Relaxed structures: I4/mmm Bi2O2Se(103) on R-3m Sb2Te3(0001)

3 cells of Bi2O2Se(103) on 6 of Sb2Te3(0001), with [31-1] along [1-210]; the film is strained by +0.4% and −3.6% in the plane and +2.0% along its normal. The learned potential PET-MAD placed the film on the substrate, for up to three pairs of terminations. DFT then relaxed up to 6 Å on each side of the interface, with the rest of the substrate held and the rest of the film rigid, and the same atoms of each slab alone.

The strained slab of I4/mmm Bi2O2Se(103) alone (48 Bi, 48 O and 24 Se atoms), relaxed in r2SCAN+rVV10:
120
Lattice="-8.5641 0 0 2.141 -11.1251 0 0 0 34.56" pbc="T T F"
O 1.412 -10.561 6.542
O 0.698 -6.853 6.543
O -0.016 -3.145 6.543
Bi -0.909 -11.013 7.188
Bi -1.624 -7.305 7.187
Bi -2.337 -3.597 7.187
Se -3.501 -9.592 7.434
Bi -6.708 -8.658 7.421
Se -4.215 -5.884 7.434
Bi -7.421 -4.95 7.421
Se -4.928 -2.175 7.434
Bi -8.135 -1.241 7.421
O -0.23 -8.947 8.04
O -0.944 -5.239 8.04
O -1.658 -1.531 8.04
O -1.157 -11.035 9.388
O -1.87 -7.326 9.387
O -2.583 -3.618 9.387
Bi -4.142 -7.761 9.908
Bi -4.856 -4.053 9.908
Bi -5.57 -0.345 9.908
Se -6.279 -10.184 10.057
Se -6.993 -6.476 10.057
Se -7.706 -2.768 10.057
Bi -0.647 -9.037 10.322
Bi -1.36 -5.329 10.322
Bi -2.074 -1.621 10.322
O -2.804 -9.45 10.879
O -3.517 -5.741 10.879
O -4.231 -2.033 10.879
O -4.544 -7.864 12.236
O -5.258 -4.156 12.236
O -5.972 -0.447 12.236
Bi -6.76 -8.348 12.829
Bi -7.474 -4.64 12.829
Bi -8.187 -0.931 12.829
Se -0.361 -10.789 12.975
Se -1.075 -7.081 12.975
Se -1.788 -3.372 12.975
Bi -3.253 -9.544 13.117
Bi -3.966 -5.836 13.117
Bi -4.68 -2.127 13.117
O -5.462 -10.022 13.714
O -6.176 -6.314 13.714
O -6.889 -2.606 13.714
O 1.415 -8.453 15.105
O 0.701 -4.744 15.105
O -0.013 -1.036 15.105
Bi -0.801 -8.937 15.698
Bi -1.515 -5.228 15.698
Bi -2.228 -1.52 15.698
Se -3.68 -7.669 15.844
Se -4.394 -3.961 15.844
Se -5.107 -0.253 15.844
Bi -5.858 -10.133 15.986
Bi -6.572 -6.424 15.986
Bi -7.285 -2.716 15.986
O 0.497 -10.611 16.583
O -0.217 -6.902 16.583
O -0.93 -3.194 16.583
O -1.19 -9.041 17.974
O -1.904 -5.333 17.974
O -2.618 -1.624 17.974
Bi -3.406 -9.525 18.567
Bi -4.12 -5.817 18.567
Bi -4.834 -2.108 18.567
Se -6.285 -8.258 18.713
Se -6.999 -4.549 18.713
Se -7.712 -0.841 18.713
Bi 0.101 -10.721 18.855
Bi -0.612 -7.013 18.855
Bi -1.326 -3.304 18.855
O -2.822 -7.491 19.452
O -3.535 -3.783 19.452
O -4.249 -0.074 19.452
O -3.796 -9.63 20.843
O -4.509 -5.921 20.843
O -5.223 -2.213 20.843
Bi -6.011 -10.114 21.437
Bi -6.725 -6.405 21.437
Bi -7.439 -2.697 21.437
Se -0.326 -8.846 21.582
Se -1.04 -5.138 21.582
Se -1.753 -1.43 21.582
Bi -3.218 -7.601 21.724
Bi -3.931 -3.893 21.724
Bi -4.645 -0.185 21.724
O -5.427 -8.079 22.321
O -6.141 -4.371 22.321
O -6.854 -0.663 22.321
O -6.461 -10.204 23.672
O -7.175 -6.496 23.672
O -7.889 -2.787 23.672
Bi -0.062 -10.633 24.198
Bi -0.776 -6.924 24.198
Bi -1.49 -3.216 24.198
Se -2.948 -9.434 24.472
Se -3.662 -5.726 24.472
Se -4.375 -2.017 24.472
Bi -5.853 -8.193 24.673
Bi -6.567 -4.485 24.673
Bi -7.281 -0.776 24.673
O 0.458 -8.624 25.153
O -0.256 -4.915 25.153
O -0.97 -1.207 25.153
O -0.454 -10.711 26.517
O -1.167 -7.002 26.517
O -1.881 -3.294 26.517
Bi -2.576 -11.029 27.08
Se -5.697 -10.035 27.093
Bi -3.289 -7.321 27.08
Se -6.41 -6.327 27.093
Bi -4.003 -3.612 27.08
Se -7.124 -2.618 27.093
Bi 0.161 -8.663 27.355
Bi -0.552 -4.955 27.355
Bi -1.266 -1.246 27.355
O -2.087 -9.104 27.954
O -2.801 -5.396 27.954
O -3.514 -1.687 27.954
